Relaxed surfaces of Ge2AlInSe2 (R3m)

Miller indices refer to the conventional cell with roughly a = 4.0 Å, c = 34.3 Å. A slab's termination, or an adsorbate's site, needn't be the most stable one. Unless it was free, the lattice is the bulk crystal's, which may come from another functional.

A (0001) slab (1 Al, 2 Ge, 1 In and 2 Se atoms), relaxed in r2SCAN+rVV10 with the first 2 atoms held:
6
Lattice="3.9346 0 0 -1.9673 3.4075 0 0 0 22.5935" pbc="T T F"
Ge 1.967 1.136 10.641
Ge 0 2.272 11.499
Se 0 0 7.163
Al 1.967 1.136 8.195
In 0 2.272 14.11
Se 0 0 15.417

A (0001) slab (2 Al, 4 Ge, 2 In and 4 Se atoms), relaxed in r2SCAN+rVV10 with the first 8 atoms held:
12
Lattice="3.9346 0 0 -1.9673 3.4075 0 0 0 34.0714" pbc="T T F"
Ge 1.967 1.136 10.641
Ge 0 2.272 11.499
In 0 2.272 14.108
Se 0 0 15.424
Se 0 2.272 18.648
Al 0 0 19.667
Ge 0 0 22.119
Ge 1.967 1.136 22.977
Se 0 0 7.163
Al 1.967 1.136 8.195
In 1.967 1.136 25.588
Se 0 2.272 26.895
